Relaxed surfaces of CrIr5Mn5RhPd (P4/mmm)

Miller indices refer to the conventional cell with roughly a = 3.9 Å, c = 47.5 Å. A slab's termination, or an adsorbate's site, needn't be the most stable one. Unless it was free, the lattice is the bulk crystal's, which may come from another functional.

A (001) slab (4 Cr, 20 Ir, 20 Mn, 4 Pd and 4 Rh atoms, net moment 1.8 μB), relaxed in r2SCAN with the first 44 atoms held:
52
Lattice="3.8706 0 0 0 3.8706 0 0 0 60.282" pbc="T T F"
Ir 1.935 0 10.906
Ir 0 1.935 10.906
Mn 0 0 12.728
Mn 1.935 1.935 12.728
Pd 1.935 0 14.641
Pd 0 1.935 14.641
Mn 0 0 16.54
Mn 1.935 1.935 16.54
Rh 1.935 0 18.368
Rh 0 1.935 18.368
Mn 0 0 20.151
Mn 1.935 1.935 20.151
Ir 1.935 0 21.963
Ir 0 1.935 21.963
Mn 0 0 23.771
Mn 1.935 1.935 23.764
Ir 1.935 0 25.574
Ir 0 1.935 25.574
Mn 0 0 27.398
Mn 1.935 1.935 27.371
Ir 1.935 0 29.231
Ir 0 1.935 29.231
Cr 0 0 31.079
Ir 1.935 1.935 31.094
Ir 1.935 0 32.957
Ir 0 1.935 32.957
Cr 0 0 34.826
Cr 1.935 1.935 34.826
Ir 1.935 0 36.695
Ir 0 1.935 36.695
Cr 0 0 38.573
Ir 1.935 1.935 38.559
Ir 1.935 0 40.421
Ir 0 1.935 40.421
Mn 0 0 42.254
Mn 1.935 1.935 42.281
Ir 1.935 0 44.078
Ir 0 1.935 44.078
Mn 0 0 45.881
Mn 1.935 1.935 45.888
Ir 1.935 0 47.69
Ir 0 1.935 47.69
Mn 0 0 49.501
Mn 1.935 1.935 49.501
Pd 1.935 0 7.236
Pd 0 1.935 7.236
Mn 0 0 9.059
Mn 1.935 1.935 9.059
Rh 1.935 0 51.33
Rh 0 1.935 51.33
Mn 0 0 53.028
Mn 1.935 1.935 53.025

A (001) slab with N added as an adsorbate (8 Cr, 40 Ir, 40 Mn, 1 N, 8 Pd and 8 Rh atoms, net moment 3.8 μB), relaxed in r2SCAN with the first 96 atoms held:
105
Lattice="3.8706 3.8706 0 -3.8706 3.8706 0 0 0 60.282" pbc="T T F"
Pd 0 1.935 5.986
Pd -1.935 3.871 5.986
Pd 1.935 3.871 5.986
Pd 0 5.806 5.986
Mn 0 0 7.809
Mn -1.935 1.935 7.809
Mn 1.935 1.935 7.809
Mn 0 3.871 7.809
Ir 0 1.935 9.656
Ir -1.935 3.871 9.656
Ir 1.935 3.871 9.656
Ir 0 5.806 9.656
Mn 0 0 11.478
Mn -1.935 1.935 11.478
Mn 1.935 1.935 11.478
Mn 0 3.871 11.478
Pd 0 1.935 13.391
Pd -1.935 3.871 13.391
Pd 1.935 3.871 13.391
Pd 0 5.806 13.391
Mn 0 0 15.29
Mn -1.935 1.935 15.29
Mn 1.935 1.935 15.29
Mn 0 3.871 15.29
Rh 0 1.935 17.118
Rh -1.935 3.871 17.118
Rh 1.935 3.871 17.118
Rh 0 5.806 17.118
Mn 0 0 18.901
Mn -1.935 1.935 18.901
Mn 1.935 1.935 18.901
Mn 0 3.871 18.901
Ir 0 1.935 20.713
Ir -1.935 3.871 20.713
Ir 1.935 3.871 20.713
Ir 0 5.806 20.713
Mn 0 0 22.521
Mn -1.935 1.935 22.514
Mn 1.935 1.935 22.514
Mn 0 3.871 22.521
Ir 0 1.935 24.324
Ir -1.935 3.871 24.324
Ir 1.935 3.871 24.324
Ir 0 5.806 24.324
Mn 0 0 26.148
Mn -1.935 1.935 26.121
Mn 1.935 1.935 26.121
Mn 0 3.871 26.148
Ir 0 1.935 27.981
Ir -1.935 3.871 27.981
Ir 1.935 3.871 27.981
Ir 0 5.806 27.981
Cr 0 0 29.829
Ir -1.935 1.935 29.844
Ir 1.935 1.935 29.844
Cr 0 3.871 29.829
Ir 0 1.935 31.707
Ir -1.935 3.871 31.707
Ir 1.935 3.871 31.707
Ir 0 5.806 31.707
Cr 0 0 33.576
Cr -1.935 1.935 33.576
Cr 1.935 1.935 33.576
Cr 0 3.871 33.576
Ir 0 1.935 35.445
Ir -1.935 3.871 35.445
Ir 1.935 3.871 35.445
Ir 0 5.806 35.445
Cr 0 0 37.323
Ir -1.935 1.935 37.309
Ir 1.935 1.935 37.309
Cr 0 3.871 37.323
Ir 0 1.935 39.171
Ir -1.935 3.871 39.171
Ir 1.935 3.871 39.171
Ir 0 5.806 39.171
Mn 0 0 41.004
Mn -1.935 1.935 41.031
Mn 1.935 1.935 41.031
Mn 0 3.871 41.004
Ir 0 1.935 42.828
Ir -1.935 3.871 42.828
Ir 1.935 3.871 42.828
Ir 0 5.806 42.828
Mn 0 0 44.631
Mn -1.935 1.935 44.638
Mn 1.935 1.935 44.638
Mn 0 3.871 44.631
Ir 0 1.935 46.44
Ir -1.935 3.871 46.44
Ir 1.935 3.871 46.44
Ir 0 5.806 46.44
Mn 0 0 48.251
Mn -1.935 1.935 48.251
Mn 1.935 1.935 48.251
Mn 0 3.871 48.251
Rh 0 1.935 50.003
Rh -1.935 3.871 50.041
Rh 1.935 3.871 50.041
Rh 0 5.806 50.139
Mn 0 0.003 51.829
Mn -1.933 1.935 51.828
Mn 1.933 1.935 51.828
Mn 0 3.868 51.829
N 0 1.935 52.246

A (001) slab with O added as an adsorbate (8 Cr, 40 Ir, 40 Mn, 1 O, 8 Pd and 8 Rh atoms, net moment 3.8 μB), relaxed in r2SCAN with the first 96 atoms held:
105
Lattice="3.8706 3.8706 0 -3.8706 3.8706 0 0 0 60.282" pbc="T T F"
Pd 0 1.935 5.986
Pd -1.935 3.871 5.986
Pd 1.935 3.871 5.986
Pd 0 5.806 5.986
Mn 0 0 7.809
Mn -1.935 1.935 7.809
Mn 1.935 1.935 7.809
Mn 0 3.871 7.809
Ir 0 1.935 9.656
Ir -1.935 3.871 9.656
Ir 1.935 3.871 9.656
Ir 0 5.806 9.656
Mn 0 0 11.478
Mn -1.935 1.935 11.478
Mn 1.935 1.935 11.478
Mn 0 3.871 11.478
Pd 0 1.935 13.391
Pd -1.935 3.871 13.391
Pd 1.935 3.871 13.391
Pd 0 5.806 13.391
Mn 0 0 15.29
Mn -1.935 1.935 15.29
Mn 1.935 1.935 15.29
Mn 0 3.871 15.29
Rh 0 1.935 17.118
Rh -1.935 3.871 17.118
Rh 1.935 3.871 17.118
Rh 0 5.806 17.118
Mn 0 0 18.901
Mn -1.935 1.935 18.901
Mn 1.935 1.935 18.901
Mn 0 3.871 18.901
Ir 0 1.935 20.713
Ir -1.935 3.871 20.713
Ir 1.935 3.871 20.713
Ir 0 5.806 20.713
Mn 0 0 22.521
Mn -1.935 1.935 22.514
Mn 1.935 1.935 22.514
Mn 0 3.871 22.521
Ir 0 1.935 24.324
Ir -1.935 3.871 24.324
Ir 1.935 3.871 24.324
Ir 0 5.806 24.324
Mn 0 0 26.148
Mn -1.935 1.935 26.121
Mn 1.935 1.935 26.121
Mn 0 3.871 26.148
Ir 0 1.935 27.981
Ir -1.935 3.871 27.981
Ir 1.935 3.871 27.981
Ir 0 5.806 27.981
Cr 0 0 29.829
Ir -1.935 1.935 29.844
Ir 1.935 1.935 29.844
Cr 0 3.871 29.829
Ir 0 1.935 31.707
Ir -1.935 3.871 31.707
Ir 1.935 3.871 31.707
Ir 0 5.806 31.707
Cr 0 0 33.576
Cr -1.935 1.935 33.576
Cr 1.935 1.935 33.576
Cr 0 3.871 33.576
Ir 0 1.935 35.445
Ir -1.935 3.871 35.445
Ir 1.935 3.871 35.445
Ir 0 5.806 35.445
Cr 0 0 37.323
Ir -1.935 1.935 37.309
Ir 1.935 1.935 37.309
Cr 0 3.871 37.323
Ir 0 1.935 39.171
Ir -1.935 3.871 39.171
Ir 1.935 3.871 39.171
Ir 0 5.806 39.171
Mn 0 0 41.004
Mn -1.935 1.935 41.031
Mn 1.935 1.935 41.031
Mn 0 3.871 41.004
Ir 0 1.935 42.828
Ir -1.935 3.871 42.828
Ir 1.935 3.871 42.828
Ir 0 5.806 42.828
Mn 0 0 44.631
Mn -1.935 1.935 44.638
Mn 1.935 1.935 44.638
Mn 0 3.871 44.631
Ir 0 1.935 46.44
Ir -1.935 3.871 46.44
Ir 1.935 3.871 46.44
Ir 0 5.806 46.44
Mn 0 0 48.251
Mn -1.935 1.935 48.251
Mn 1.935 1.935 48.251
Mn 0 3.871 48.251
Rh 0 1.935 49.941
Rh -1.935 3.871 50.069
Rh 1.935 3.871 50.069
Rh 0 5.806 50.193
Mn 0 0.066 51.846
Mn -1.869 1.935 51.846
Mn 1.869 1.935 51.846
Mn 0 3.805 51.846
O 0 1.935 52.694

A (001) slab (8 Cr, 40 Ir, 40 Mn, 8 Pd and 8 Rh atoms, net moment 3.9 μB), relaxed in r2SCAN with the first 96 atoms held:
104
Lattice="3.8706 3.8706 0 -3.8706 3.8706 0 0 0 60.282" pbc="T T F"
Pd 0 1.935 5.986
Pd -1.935 3.871 5.986
Pd 1.935 3.871 5.986
Pd 0 5.806 5.986
Mn 0 0 7.809
Mn -1.935 1.935 7.809
Mn 1.935 1.935 7.809
Mn 0 3.871 7.809
Ir 0 1.935 9.656
Ir -1.935 3.871 9.656
Ir 1.935 3.871 9.656
Ir 0 5.806 9.656
Mn 0 0 11.478
Mn -1.935 1.935 11.478
Mn 1.935 1.935 11.478
Mn 0 3.871 11.478
Pd 0 1.935 13.391
Pd -1.935 3.871 13.391
Pd 1.935 3.871 13.391
Pd 0 5.806 13.391
Mn 0 0 15.29
Mn -1.935 1.935 15.29
Mn 1.935 1.935 15.29
Mn 0 3.871 15.29
Rh 0 1.935 17.118
Rh -1.935 3.871 17.118
Rh 1.935 3.871 17.118
Rh 0 5.806 17.118
Mn 0 0 18.901
Mn -1.935 1.935 18.901
Mn 1.935 1.935 18.901
Mn 0 3.871 18.901
Ir 0 1.935 20.713
Ir -1.935 3.871 20.713
Ir 1.935 3.871 20.713
Ir 0 5.806 20.713
Mn 0 0 22.521
Mn -1.935 1.935 22.514
Mn 1.935 1.935 22.514
Mn 0 3.871 22.521
Ir 0 1.935 24.324
Ir -1.935 3.871 24.324
Ir 1.935 3.871 24.324
Ir 0 5.806 24.324
Mn 0 0 26.148
Mn -1.935 1.935 26.121
Mn 1.935 1.935 26.121
Mn 0 3.871 26.148
Ir 0 1.935 27.981
Ir -1.935 3.871 27.981
Ir 1.935 3.871 27.981
Ir 0 5.806 27.981
Cr 0 0 29.829
Ir -1.935 1.935 29.844
Ir 1.935 1.935 29.844
Cr 0 3.871 29.829
Ir 0 1.935 31.707
Ir -1.935 3.871 31.707
Ir 1.935 3.871 31.707
Ir 0 5.806 31.707
Cr 0 0 33.576
Cr -1.935 1.935 33.576
Cr 1.935 1.935 33.576
Cr 0 3.871 33.576
Ir 0 1.935 35.445
Ir -1.935 3.871 35.445
Ir 1.935 3.871 35.445
Ir 0 5.806 35.445
Cr 0 0 37.323
Ir -1.935 1.935 37.309
Ir 1.935 1.935 37.309
Cr 0 3.871 37.323
Ir 0 1.935 39.171
Ir -1.935 3.871 39.171
Ir 1.935 3.871 39.171
Ir 0 5.806 39.171
Mn 0 0 41.004
Mn -1.935 1.935 41.031
Mn 1.935 1.935 41.031
Mn 0 3.871 41.004
Ir 0 1.935 42.828
Ir -1.935 3.871 42.828
Ir 1.935 3.871 42.828
Ir 0 5.806 42.828
Mn 0 0 44.631
Mn -1.935 1.935 44.638
Mn 1.935 1.935 44.638
Mn 0 3.871 44.631
Ir 0 1.935 46.44
Ir -1.935 3.871 46.44
Ir 1.935 3.871 46.44
Ir 0 5.806 46.44
Mn 0 0 48.251
Mn -1.935 1.935 48.251
Mn 1.935 1.935 48.251
Mn 0 3.871 48.251
Rh 0 1.935 50.081
Rh -1.935 3.871 50.078
Rh 1.935 3.871 50.078
Rh 0 5.806 50.077
Mn 0 -0.001 51.777
Mn 0 3.871 51.777
Mn -1.934 5.806 51.775
Mn 1.934 5.806 51.775
